Relaxed structures from a DFT study of the bcc Mo(110) / C2/m Al8Mo3(010) junction

They can include metastable forms and reference structures, such as a clean host or a free molecule. Learned potentials proposed many of the starting structures, and made any amorphous part.

The stack (Al112Mo172), relaxed in r2SCAN under constraints:
284
Lattice="10.1796 0 0 -3.5366 17.8432 0 0 0 36" pbc="T T F"
Mo 6.392 0.343 6.5
Mo 8.997 1.029 6.5
Mo 1.422 1.716 6.5
Mo 4.026 2.402 6.5
Mo 6.631 3.088 6.5
Mo 9.236 3.775 6.5
Mo 1.661 4.461 6.5
Mo 4.265 5.147 6.5
Mo 6.87 5.833 6.5
Mo -0.705 6.52 6.5
Mo 1.9 7.206 6.5
Mo 4.504 7.892 6.5
Mo 7.109 8.578 6.5
Mo -0.466 9.265 6.5
Mo 2.139 9.951 6.5
Mo 4.743 10.637 6.5
Mo 7.348 11.324 6.5
Mo -0.227 12.01 6.5
Mo 2.378 12.696 6.5
Mo 4.982 13.382 6.5
Mo -2.593 14.069 6.5
Mo 0.012 14.755 6.5
Mo 2.617 15.441 6.5
Mo 5.221 16.128 6.5
Mo -2.354 16.814 6.5
Mo 0.251 17.5 6.5
Mo 0 0 8.732
Mo 2.605 0.686 8.732
Mo 5.209 1.373 8.732
Mo 7.814 2.059 8.732
Mo 0.239 2.745 8.732
Mo 2.844 3.431 8.732
Mo 5.448 4.118 8.732
Mo 8.053 4.804 8.732
Mo 0.478 5.49 8.732
Mo 3.083 6.176 8.732
Mo 5.687 6.863 8.732
Mo 8.292 7.549 8.732
Mo 0.717 8.235 8.732
Mo 3.321 8.922 8.732
Mo 5.926 9.608 8.732
Mo -1.649 10.294 8.732
Mo 0.956 10.98 8.732
Mo 3.56 11.667 8.732
Mo 6.165 12.353 8.732
Mo -1.41 13.039 8.732
Mo 1.195 13.726 8.732
Mo 3.799 14.412 8.732
Mo 6.404 15.098 8.732
Mo -1.171 15.784 8.732
Mo 1.434 16.471 8.732
Mo 4.038 17.157 8.732
Mo 0.012 14.752 10.949
Mo 6.394 0.349 10.957
Mo 9 1.032 10.962
Mo 1.411 1.714 10.959
Mo 4.025 2.406 10.966
Mo 6.635 3.091 10.969
Mo 9.226 3.777 10.976
Mo 1.65 4.458 10.973
Mo 4.27 5.151 10.966
Mo 6.877 5.831 10.982
Mo -0.711 6.521 10.984
Mo 1.896 7.201 10.967
Mo 4.514 7.895 10.97
Mo 7.118 8.575 10.972
Mo -0.468 9.263 10.967
Mo 2.139 9.947 10.964
Mo 4.753 10.641 10.958
Mo 7.345 11.321 10.958
Mo -0.226 12.005 10.955
Mo 2.389 12.695 10.954
Mo 4.988 13.386 10.963
Mo -2.592 14.067 10.961
Mo 2.616 15.446 10.951
Mo 5.222 16.13 10.963
Mo -2.359 16.813 10.964
Mo 0.241 17.503 10.955
Mo 0.019 0.009 13.216
Mo 2.604 0.677 13.209
Mo 5.186 1.352 13.163
Mo 7.807 2.048 13.207
Mo 0.215 2.732 13.216
Mo 2.808 3.426 13.159
Mo 5.444 4.148 13.202
Mo 0.426 5.485 13.216
Mo 3.084 6.178 13.168
Mo 5.738 6.865 13.207
Mo 0.724 8.21 13.199
Mo 3.356 8.933 13.161
Mo 5.947 9.626 13.204
Mo -1.641 10.307 13.192
Mo 0.984 11.006 13.163
Mo 3.56 11.668 13.206
Mo 6.15 12.35 13.21
Mo -1.418 13.028 13.168
Mo 1.212 13.711 13.152
Mo 3.794 14.409 13.172
Mo 6.409 15.106 13.179
Mo -1.173 15.792 13.178
Mo 1.419 16.488 13.157
Mo 4.046 17.161 13.176
Mo 8.048 4.818 13.266
Mo 8.293 7.53 13.257
Mo 3.972 2.492 15.347
Mo 6.648 2.983 15.339
Mo 4.255 5.142 15.306
Mo 1.924 7.214 15.299
Mo 4.604 7.865 15.34
Mo -0.503 9.371 15.314
Mo 0.076 14.69 15.286
Mo 2.542 15.506 15.313
Mo 5.17 16.16 15.333
Mo 6.371 0.376 15.419
Mo 1.568 4.504 15.35
Mo 2.18 9.858 15.372
Mo -0.183 11.974 15.422
Mo 2.45 12.683 15.445
Mo 4.987 13.474 15.388
Mo -2.517 13.998 15.353
Mo -2.336 16.71 15.44
Mo 0.192 17.532 15.45
Mo 9.07 0.952 15.481
Mo 1.456 1.716 15.47
Mo 9.223 3.707 15.519
Mo 7.108 8.642 15.48
Mo 4.696 10.649 15.487
Mo 7.278 11.38 15.48
Mo 6.898 5.75 15.622
Mo -0.73 6.616 15.594
Al 3.508 14.738 17.539
Al -0.75 15.578 17.546
Mo 0.287 2.699 17.626
Al 2.852 4.112 17.582
Al 4.998 6.187 17.629
Al 1.201 6.268 17.635
Al 3.352 8.357 17.569
Mo 5.964 9.767 17.62
Al 0.823 13.249 17.609
Al 1.89 17.076 17.633
Al 1.672 0.205 17.701
Mo 7.683 1.094 17.682
Mo 4.143 1.69 17.741
Mo 2.103 10.797 17.747
Mo -1.479 11.443 17.688
Al 4.587 12.256 17.708
Al 6.352 3.581 17.784
Al 7.603 7.436 17.849
Al -0.089 8.931 17.775
Al 5.891 16.51 17.848
Al 8.814 5.035 17.864
Al 6.959 13.906 17.873
Al 2.161 2.188 19.479
Al 4.073 10.288 19.479
Al 0.3 11.091 19.544
Al 2.707 12.769 19.509
Al -1.118 13.513 19.508
Mo 1.355 15.167 19.547
Al 3.813 16.832 19.519
Al -0.004 17.565 19.512
Al 9.776 0.659 19.596
Al 5.927 1.405 19.553
Al 8.402 2.982 19.606
Al 4.502 3.829 19.576
Al 0.718 4.57 19.58
Mo 6.73 5.454 19.579
Mo 3.111 6.245 19.618
Mo -0.501 7.036 19.574
Al 5.518 7.909 19.57
Al 1.731 8.662 19.585
Al 8.011 9.506 19.586
Al 6.635 11.837 19.593
Mo 4.988 14.327 19.584
Mo -2.297 16.019 19.566
Al 1.555 0.131 21.346
Mo 5.851 9.872 21.348
Al 4.676 12.358 21.345
Al -0.538 15.523 21.348
Mo 7.649 0.96 21.382
Mo 4.011 1.78 21.384
Mo 0.38 2.615 21.351
Al 6.471 3.46 21.382
Al 2.624 4.213 21.391
Al 8.868 5.071 21.364
Al 4.995 5.888 21.389
Al 1.232 6.601 21.388
Al 7.538 7.424 21.361
Al 3.609 8.275 21.391
Al -0.248 9.034 21.378
Mo 2.218 10.71 21.38
Mo -1.421 11.535 21.374
Al 0.83 13.142 21.357
Al 7.106 13.988 21.355
Al 3.23 14.809 21.354
Al 5.766 16.351 21.356
Al 1.864 17.192 21.362
Al 9.761 0.602 23.164
Al 5.893 1.425 23.185
Al 2.109 2.131 23.18
Al 8.431 2.959 23.172
Al 4.513 3.802 23.199
Al 0.616 4.57 23.179
Mo 6.754 5.41 23.189
Mo 3.114 6.245 23.204
Mo -0.525 7.081 23.188
Al 5.614 7.92 23.179
Al 1.715 8.689 23.195
Al 7.977 9.533 23.171
Al 4.12 10.359 23.178
Al 0.334 11.066 23.182
Al 6.647 11.889 23.162
Al 2.736 12.732 23.182
Al -1.152 13.501 23.174
Mo 4.982 14.325 23.179
Mo 1.345 15.167 23.183
Mo -2.288 16.009 23.176
Al 3.846 16.833 23.177
Al -0.045 17.6 23.183
Al 1.499 0.117 24.991
Mo 7.631 0.941 24.991
Mo 3.998 1.784 24.991
Mo 0.365 2.628 24.991
Al 6.498 3.452 24.991
Al 2.602 4.217 24.991
Al 8.864 5.069 24.991
Al 5.012 5.894 24.991
Al 1.216 6.596 24.991
Al 7.543 7.422 24.991
Al 3.626 8.274 24.991
Al -0.27 9.039 24.991
Mo 5.863 9.863 24.991
Mo 2.23 10.706 24.991
Mo -1.403 11.549 24.991
Al 4.73 12.373 24.991
Al 0.833 13.138 24.991
Al 7.096 13.99 24.991
Al 3.244 14.816 24.991
Al -0.552 15.518 24.991
Al 5.775 16.343 24.991
Al 1.858 17.196 24.991
Al 9.749 0.608 26.801
Al 5.896 1.433 26.801
Al 2.1 2.136 26.801
Al 8.427 2.961 26.801
Al 4.51 3.813 26.801
Al 0.614 4.578 26.801
Mo 6.747 5.402 26.801
Mo 3.114 6.245 26.801
Mo -0.519 7.089 26.801
Al 5.614 7.912 26.801
Al 1.718 8.677 26.801
Al 7.98 9.53 26.801
Al 4.128 10.355 26.801
Al 0.332 11.057 26.801
Al 6.659 11.883 26.801
Al 2.742 12.735 26.801
Al -1.154 13.5 26.801
Mo 4.979 14.324 26.801
Mo 1.346 15.167 26.801
Mo -2.287 16.01 26.801
Al 3.845 16.834 26.801
Al -0.051 17.599 26.801
Al 1.499 0.117 28.611
Mo 7.631 0.941 28.611
Mo 3.998 1.784 28.611
Mo 0.365 2.628 28.611
Al 6.498 3.452 28.611
Al 2.602 4.217 28.611
Al 8.864 5.069 28.611
Al 5.012 5.894 28.611
Al 1.216 6.596 28.611
Al 7.543 7.422 28.611
Al 3.626 8.274 28.611
Al -0.27 9.039 28.611
Mo 5.863 9.863 28.611
Mo 2.23 10.706 28.611
Mo -1.403 11.549 28.611
Al 4.73 12.373 28.611
Al 0.833 13.138 28.611
Al 7.096 13.99 28.611
Al 3.244 14.816 28.611
Al -0.552 15.518 28.611
Al 5.775 16.343 28.611
Al 1.858 17.196 28.611

The stack (Al112Mo172), relaxed in r2SCAN under constraints:
284
Lattice="10.1796 0 0 -3.5366 17.8432 0 0 0 36" pbc="T T F"
Mo 6.392 0.343 6.5
Mo 8.997 1.029 6.5
Mo 1.422 1.716 6.5
Mo 4.026 2.402 6.5
Mo 6.631 3.088 6.5
Mo 9.236 3.775 6.5
Mo 1.661 4.461 6.5
Mo 4.265 5.147 6.5
Mo 6.87 5.833 6.5
Mo -0.705 6.52 6.5
Mo 1.9 7.206 6.5
Mo 4.504 7.892 6.5
Mo 7.109 8.578 6.5
Mo -0.466 9.265 6.5
Mo 2.139 9.951 6.5
Mo 4.743 10.637 6.5
Mo 7.348 11.324 6.5
Mo -0.227 12.01 6.5
Mo 2.378 12.696 6.5
Mo 4.982 13.382 6.5
Mo -2.593 14.069 6.5
Mo 0.012 14.755 6.5
Mo 2.617 15.441 6.5
Mo 5.221 16.128 6.5
Mo -2.354 16.814 6.5
Mo 0.251 17.5 6.5
Mo 0 0 8.732
Mo 2.605 0.686 8.732
Mo 5.209 1.373 8.732
Mo 7.814 2.059 8.732
Mo 0.239 2.745 8.732
Mo 2.844 3.431 8.732
Mo 5.448 4.118 8.732
Mo 8.053 4.804 8.732
Mo 0.478 5.49 8.732
Mo 3.083 6.176 8.732
Mo 5.687 6.863 8.732
Mo 8.292 7.549 8.732
Mo 0.717 8.235 8.732
Mo 3.321 8.922 8.732
Mo 5.926 9.608 8.732
Mo -1.649 10.294 8.732
Mo 0.956 10.98 8.732
Mo 3.56 11.667 8.732
Mo 6.165 12.353 8.732
Mo -1.41 13.039 8.732
Mo 1.195 13.726 8.732
Mo 3.799 14.412 8.732
Mo 6.404 15.098 8.732
Mo -1.171 15.784 8.732
Mo 1.434 16.471 8.732
Mo 4.038 17.157 8.732
Mo 2.139 9.953 10.949
Mo 6.398 0.343 10.985
Mo 8.989 1.033 10.984
Mo 1.417 1.714 10.968
Mo 4.038 2.406 10.974
Mo 6.641 3.087 10.978
Mo 9.232 3.773 10.969
Mo 1.663 4.459 10.968
Mo 4.276 5.149 10.96
Mo 6.867 5.832 10.963
Mo -0.707 6.515 10.96
Mo 1.91 7.203 10.956
Mo 4.51 7.892 10.965
Mo 7.109 8.577 10.963
Mo -0.464 9.26 10.951
Mo 4.742 10.64 10.961
Mo 7.343 11.321 10.963
Mo -0.238 12.012 10.954
Mo 2.376 12.702 10.954
Mo 4.985 13.386 10.958
Mo -2.603 14.066 10.958
Mo 0.012 14.761 10.963
Mo 2.618 15.444 10.969
Mo 5.212 16.132 10.973
Mo -2.364 16.812 10.97
Mo 0.254 17.507 10.968
Mo 10.131 0.001 13.21
Mo 2.603 0.685 13.171
Mo 5.262 1.379 13.22
Mo 0.242 2.716 13.205
Mo 2.879 3.436 13.162
Mo 5.474 4.134 13.221
Mo 8.058 4.815 13.213
Mo 0.499 5.511 13.164
Mo 3.085 6.189 13.212
Mo 5.669 6.852 13.221
Mo 8.284 7.548 13.177
Mo 0.734 8.219 13.159
Mo 3.329 8.915 13.184
Mo 5.919 9.597 13.179
Mo -1.637 10.3 13.168
Mo 0.941 10.997 13.154
Mo 3.569 11.68 13.168
Mo 6.181 12.355 13.207
Mo -1.409 13.042 13.203
Mo 1.164 13.7 13.164
Mo 3.79 14.401 13.192
Mo 6.382 15.083 13.205
Mo -1.208 15.773 13.161
Mo 1.424 16.497 13.199
Mo 7.821 2.048 13.267
Mo 4.037 17.179 13.26
Mo 1.426 1.732 15.315
Mo 9.215 3.885 15.345
Mo 1.722 4.378 15.344
Mo 7.147 8.575 15.318
Mo -0.384 9.2 15.315
Mo 2.083 10.013 15.288
Mo 2.643 15.342 15.316
Mo -2.45 16.834 15.342
Mo 0.218 17.5 15.301
Mo 4.123 2.353 15.353
Mo -0.698 6.496 15.422
Mo 1.963 7.165 15.449
Mo 4.662 10.727 15.363
Mo 7.343 11.24 15.373
Mo -0.293 12.016 15.449
Mo 2.325 12.735 15.424
Mo -0.023 14.85 15.371
Mo 6.652 3.153 15.527
Mo 4.242 5.14 15.469
Mo 6.804 5.928 15.496
Mo 4.487 8.001 15.461
Mo 5.049 13.335 15.473
Mo -2.54 14.05 15.491
Mo 5.229 16.061 15.477
Mo 6.424 0.242 15.582
Mo 8.978 1.103 15.635
Al -1.375 9.914 17.533
Al 4.522 0.536 17.642
Al 0.72 0.634 17.629
Al 2.859 2.689 17.599
Mo 5.401 4.121 17.629
Al 0.281 7.578 17.639
Al 2.89 9.08 17.554
Al 1.341 11.403 17.605
Mo 6.362 14.894 17.62
Al -1.191 16.294 17.562
Mo 8.204 5.684 17.678
Al 4.028 6.616 17.706
Al -2.422 12.409 17.706
Mo 3.652 13.191 17.694
Mo 0.097 13.862 17.734
Al -0.612 3.22 17.768
Mo 1.587 5.117 17.753
Al 6.474 8.099 17.836
Al 2.313 15.708 17.805
Al 7.077 1.793 17.858
Al 5.407 10.708 17.865
Al 4.754 17.236 17.859
Al 3.551 4.623 19.493
Al 2.175 7.086 19.518
Al 8.54 7.812 19.522
Mo 0.815 9.484 19.549
Al 3.296 11.13 19.503
Al -0.536 11.882 19.503
Al 1.876 13.55 19.549
Al -1.898 14.366 19.466
Mo 2.602 0.56 19.619
Mo 9.161 1.359 19.579
Al 4.992 2.241 19.583
Al 1.21 2.979 19.585
Al 7.493 3.822 19.61
Al -0.213 5.397 19.553
Al 6.113 6.143 19.605
Mo 4.472 8.627 19.56
Mo 7.364 10.32 19.589
Al 5.719 12.803 19.591
Al 4.352 15.14 19.598
Al 0.447 15.991 19.572
Al 6.836 16.746 19.567
Mo 2.678 17.621 19.579
Al 4.154 6.678 21.349
Al 2.713 9.127 21.346
Al 7.679 12.295 21.343
Mo 6.505 14.779 21.344
Al 4.478 0.202 21.389
Al 0.715 0.916 21.389
Al 7.021 1.738 21.366
Al 3.088 2.592 21.395
Al 9.421 3.347 21.387
Mo 5.33 4.192 21.356
Mo 1.7 5.028 21.388
Mo 8.243 5.844 21.383
Al 0.308 7.457 21.364
Al 6.588 8.298 21.358
Al -1.056 9.842 21.356
Al 5.248 10.66 21.355
Al 1.343 11.506 21.356
Mo 3.597 13.111 21.374
Mo -0.044 13.94 21.375
Al 2.418 15.615 21.375
Al -1.432 16.372 21.386
Al 4.817 17.23 21.363
Mo 2.597 0.56 23.203
Mo 9.137 1.396 23.189
Al 5.095 2.235 23.18
Al 1.197 3.003 23.199
Al 7.459 3.847 23.173
Al 3.601 4.676 23.182
Al -0.182 5.382 23.186
Al 6.13 6.204 23.163
Al 2.218 7.05 23.183
Al 8.509 7.816 23.177
Mo 4.462 8.64 23.175
Mo 0.829 9.483 23.182
Mo 7.372 10.325 23.178
Al 3.326 11.147 23.174
Al -0.562 11.918 23.181
Al 5.708 12.761 23.161
Al 1.84 13.584 23.18
Al -1.945 14.292 23.175
Al 4.375 15.116 23.167
Al 0.459 15.96 23.195
Al 6.742 16.728 23.178
Mo 2.7 17.567 23.187
Al 4.495 0.209 24.989
Al 0.699 0.911 24.989
Al 7.026 1.737 24.989
Al 3.109 2.589 24.989
Al 9.392 3.354 24.989
Mo 5.345 4.178 24.989
Mo 1.713 5.021 24.989
Mo 8.259 5.864 24.989
Al 4.212 6.688 24.989
Al 0.316 7.453 24.989
Al 6.579 8.305 24.989
Al 2.726 9.131 24.989
Al -1.069 9.833 24.989
Al 5.258 10.658 24.989
Al 1.341 11.511 24.989
Al 7.624 12.276 24.989
Mo 3.577 13.099 24.989
Mo -0.056 13.943 24.989
Mo 6.491 14.786 24.989
Al 2.444 15.61 24.989
Al -1.452 16.375 24.989
Al 4.811 17.227 24.989
Mo 2.597 0.56 26.799
Mo 9.143 1.404 26.799
Al 5.096 2.227 26.799
Al 1.2 2.992 26.799
Al 7.463 3.845 26.799
Al 3.61 4.67 26.799
Al -0.185 5.372 26.799
Al 6.142 6.197 26.799
Al 2.225 7.05 26.799
Al 8.508 7.815 26.799
Mo 4.461 8.639 26.799
Mo 0.828 9.482 26.799
Mo 7.375 10.325 26.799
Al 3.328 11.149 26.799
Al -0.568 11.914 26.799
Al 5.695 12.766 26.799
Al 1.842 13.591 26.799
Al -1.954 14.294 26.799
Al 4.373 15.119 26.799
Al 0.457 15.971 26.799
Al 6.74 16.736 26.799
Mo 2.693 17.56 26.799
Al 4.495 0.209 28.61
Al 0.699 0.911 28.61
Al 7.026 1.737 28.61
Al 3.109 2.589 28.61
Al 9.392 3.354 28.61
Mo 5.345 4.178 28.61
Mo 1.713 5.021 28.61
Mo 8.259 5.864 28.61
Al 4.212 6.688 28.61
Al 0.316 7.453 28.61
Al 6.579 8.305 28.61
Al 2.726 9.131 28.61
Al -1.069 9.833 28.61
Al 5.258 10.658 28.61
Al 1.341 11.511 28.61
Al 7.624 12.276 28.61
Mo 3.577 13.099 28.61
Mo -0.056 13.943 28.61
Mo 6.491 14.786 28.61
Al 2.444 15.61 28.61
Al -1.452 16.375 28.61
Al 4.811 17.227 28.61

The stack (Al112Mo172), relaxed in r2SCAN under constraints:
284
Lattice="10.1796 0 0 -3.5366 17.8432 0 0 0 36" pbc="T T F"
Mo 6.392 0.343 6.5
Mo 8.997 1.029 6.5
Mo 1.422 1.716 6.5
Mo 4.026 2.402 6.5
Mo 6.631 3.088 6.5
Mo 9.236 3.775 6.5
Mo 1.661 4.461 6.5
Mo 4.265 5.147 6.5
Mo 6.87 5.833 6.5
Mo -0.705 6.52 6.5
Mo 1.9 7.206 6.5
Mo 4.504 7.892 6.5
Mo 7.109 8.578 6.5
Mo -0.466 9.265 6.5
Mo 2.139 9.951 6.5
Mo 4.743 10.637 6.5
Mo 7.348 11.324 6.5
Mo -0.227 12.01 6.5
Mo 2.378 12.696 6.5
Mo 4.982 13.382 6.5
Mo -2.593 14.069 6.5
Mo 0.012 14.755 6.5
Mo 2.617 15.441 6.5
Mo 5.221 16.128 6.5
Mo -2.354 16.814 6.5
Mo 0.251 17.5 6.5
Mo 0 0 8.732
Mo 2.605 0.686 8.732
Mo 5.209 1.373 8.732
Mo 7.814 2.059 8.732
Mo 0.239 2.745 8.732
Mo 2.844 3.431 8.732
Mo 5.448 4.118 8.732
Mo 8.053 4.804 8.732
Mo 0.478 5.49 8.732
Mo 3.083 6.176 8.732
Mo 5.687 6.863 8.732
Mo 8.292 7.549 8.732
Mo 0.717 8.235 8.732
Mo 3.321 8.922 8.732
Mo 5.926 9.608 8.732
Mo -1.649 10.294 8.732
Mo 0.956 10.98 8.732
Mo 3.56 11.667 8.732
Mo 6.165 12.353 8.732
Mo -1.41 13.039 8.732
Mo 1.195 13.726 8.732
Mo 3.799 14.412 8.732
Mo 6.404 15.098 8.732
Mo -1.171 15.784 8.732
Mo 1.434 16.471 8.732
Mo 4.038 17.157 8.732
Mo 6.394 0.338 10.957
Mo 8.995 1.03 10.956
Mo 1.418 1.713 10.966
Mo 4.027 2.406 10.964
Mo 6.63 3.09 10.972
Mo 9.23 3.779 10.971
Mo 1.659 4.461 10.971
Mo 4.266 5.147 10.963
Mo 6.872 5.833 10.972
Mo -0.699 6.515 10.97
Mo 1.901 7.204 10.972
Mo 4.504 7.888 10.963
Mo 7.113 8.581 10.966
Mo -0.465 9.264 10.956
Mo 2.137 9.956 10.957
Mo 4.742 10.639 10.958
Mo 7.353 11.326 10.954
Mo -0.225 12.009 10.967
Mo 2.376 12.698 10.963
Mo 4.986 13.382 10.967
Mo -2.592 14.069 10.967
Mo 0.008 14.756 10.967
Mo 2.619 15.44 10.963
Mo 5.219 16.129 10.967
Mo -2.359 16.812 10.955
Mo 0.252 17.498 10.959
Mo 2.601 0.663 13.153
Mo 5.204 1.358 13.172
Mo 7.8 2.044 13.186
Mo 0.211 2.759 13.178
Mo 2.846 3.468 13.199
Mo 5.431 4.134 13.223
Mo 8.043 4.803 13.203
Mo 0.487 5.492 13.202
Mo 3.1 6.16 13.222
Mo 5.685 6.827 13.199
Mo 8.319 7.537 13.179
Mo 0.731 8.251 13.185
Mo 3.327 8.937 13.171
Mo 5.93 9.632 13.152
Mo -1.637 10.333 13.214
Mo 0.935 10.965 13.217
Mo 3.544 11.658 13.191
Mo 6.182 12.345 13.176
Mo -1.412 13.024 13.2
Mo 1.166 13.719 13.181
Mo 3.829 14.419 13.181
Mo 6.407 15.114 13.2
Mo -1.187 15.792 13.179
Mo 1.45 16.479 13.193
Mo 4.06 17.173 13.217
Mo 6.632 17.805 13.214
Mo 1.447 1.711 15.285
Mo 4.068 2.312 15.339
Mo 6.578 3.047 15.349
Mo 1.953 7.245 15.347
Mo 4.461 7.981 15.339
Mo 7.078 8.588 15.286
Mo 2.38 12.762 15.316
Mo 5.091 13.309 15.349
Mo 2.616 15.376 15.317
Mo 9.03 1.108 15.441
Mo 9.173 3.806 15.386
Mo 1.681 4.36 15.435
Mo 6.85 5.939 15.436
Mo -0.644 6.494 15.382
Mo -0.497 9.187 15.441
Mo 4.725 10.636 15.376
Mo -2.592 14.067 15.363
Mo -0.096 14.828 15.355
Mo 0.269 17.504 15.378
Mo 6.459 0.299 15.487
Mo 2.074 9.995 15.487
Mo 7.423 11.256 15.486
Mo -0.208 12.028 15.536
Mo 5.207 16.108 15.537
Mo -2.426 16.881 15.488
Mo 4.268 5.146 15.633
Mo 5.075 0.824 17.637
Al 7.855 2.363 17.62
Al 6.194 4.566 17.628
Al 2.354 5.725 17.627
Al 0.681 7.922 17.62
Mo 3.468 9.462 17.634
Al 3.989 13.808 17.565
Al 1.019 14.325 17.566
Al 3.58 3.225 17.688
Al 4.974 7.064 17.682
Al 5.813 11.347 17.686
Al 1.907 11.767 17.664
Al 3.104 16.366 17.663
Al -0.802 16.778 17.688
Mo 1.247 1.407 17.775
Al -0.004 4.044 17.845
Al 8.557 6.233 17.846
Mo 7.316 8.874 17.777
Mo -0.54 10.377 17.773
Al -1.867 12.86 17.757
Al 6.881 15.273 17.759
Mo 5.552 17.754 17.77
Al 7.093 0.415 19.482
Al 3.237 1.043 19.498
Al 5.65 2.728 19.504
Al 2.9 7.559 19.504
Al 5.314 9.241 19.492
Al 1.455 9.871 19.483
Al 3.866 11.618 19.496
Mo 6.087 13.255 19.523
Mo -1.074 14.875 19.526
Al 1.147 16.512 19.498
Al 1.804 3.499 19.62
Mo 7.934 4.301 19.633
Mo 4.275 5.144 19.568
Mo 0.617 5.983 19.634
Al 6.747 6.786 19.619
Al 0.062 12.407 19.552
Al 4.95 15.723 19.551
Al 9.57 1.901 19.697
Al -1.019 8.384 19.702
Al 7.767 10.836 19.68
Mo 2.506 14.065 19.65
Al -2.754 17.294 19.68
Mo 5.16 0.696 21.364
Mo 1.54 1.506 21.397
Al 7.603 2.345 21.404
Al 3.779 3.106 21.375
Al -0.152 3.976 21.434
Al 6.149 4.768 21.389
Al 2.402 5.517 21.39
Al 8.704 6.308 21.434
Al 4.772 7.181 21.374
Al 0.949 7.94 21.405
Mo 7.01 8.781 21.395
Mo 3.391 9.591 21.362
Mo -0.25 10.434 21.383
Al 5.81 11.278 21.369
Al 2.001 12.011 21.363
Al -1.923 12.903 21.372
Al 4.393 13.704 21.377
Al 0.62 14.426 21.378
Al 6.937 15.227 21.371
Al 3.013 16.118 21.363
Al -0.798 16.851 21.371
Mo 5.264 17.696 21.382
Al 7.049 0.32 23.191
Al 3.275 1.033 23.199
Al 9.589 1.849 23.19
Al 5.663 2.701 23.212
Al 1.794 3.473 23.197
Mo 7.904 4.303 23.208
Mo 4.276 5.143 23.204
Mo 0.647 5.984 23.209
Al 6.757 6.813 23.196
Al 2.889 7.585 23.212
Al -1.038 8.438 23.19
Al 5.276 9.253 23.198
Al 1.502 9.966 23.191
Al 7.806 10.792 23.172
Al 3.89 11.627 23.204
Al 0.014 12.395 23.186
Mo 6.138 13.225 23.189
Mo 2.507 14.065 23.205
Mo -1.124 14.904 23.19
Al 5 15.734 23.186
Al 1.124 16.503 23.204
Al -2.793 17.337 23.173
Mo 5.16 0.682 25.006
Mo 1.527 1.526 25.006
Al 7.659 2.349 25.006
Al 3.763 3.114 25.006
Al -0.154 3.967 25.006
Al 6.173 4.792 25.006
Al 2.378 5.494 25.006
Al 8.705 6.32 25.006
Al 4.788 7.172 25.006
Al 0.892 7.937 25.006
Mo 7.024 8.761 25.006
Mo 3.391 9.604 25.006
Mo -0.242 10.447 25.006
Al 5.891 11.271 25.006
Al 1.995 12.036 25.006
Al -1.922 12.888 25.006
Al 4.405 13.713 25.006
Al 0.609 14.416 25.006
Al 6.936 15.241 25.006
Al 3.019 16.093 25.006
Al -0.877 16.858 25.006
Mo 5.256 17.682 25.006
Al 7.057 0.331 26.816
Al 3.262 1.034 26.816
Al 9.589 1.859 26.816
Al 5.672 2.711 26.816
Al 1.776 3.476 26.816
Mo 7.908 4.3 26.816
Mo 4.275 5.143 26.816
Mo 0.642 5.986 26.816
Al 6.775 6.81 26.816
Al 2.879 7.575 26.816
Al -1.038 8.427 26.816
Al 5.289 9.253 26.816
Al 1.493 9.955 26.816
Al 7.82 10.78 26.816
Al 3.904 11.633 26.816
Al 0.007 12.398 26.816
Mo 6.14 13.221 26.816
Mo 2.507 14.065 26.816
Mo -1.126 14.908 26.816
Al 5.007 15.732 26.816
Al 1.111 16.497 26.816
Al -2.806 17.349 26.816
Mo 5.16 0.682 28.626
Mo 1.527 1.526 28.626
Al 7.659 2.349 28.626
Al 3.763 3.114 28.626
Al -0.154 3.967 28.626
Al 6.173 4.792 28.626
Al 2.378 5.494 28.626
Al 8.705 6.32 28.626
Al 4.788 7.172 28.626
Al 0.892 7.937 28.626
Mo 7.024 8.761 28.626
Mo 3.391 9.604 28.626
Mo -0.242 10.447 28.626
Al 5.891 11.271 28.626
Al 1.995 12.036 28.626
Al -1.922 12.888 28.626
Al 4.405 13.713 28.626
Al 0.609 14.416 28.626
Al 6.936 15.241 28.626
Al 3.019 16.093 28.626
Al -0.877 16.858 28.626
Mo 5.256 17.682 28.626
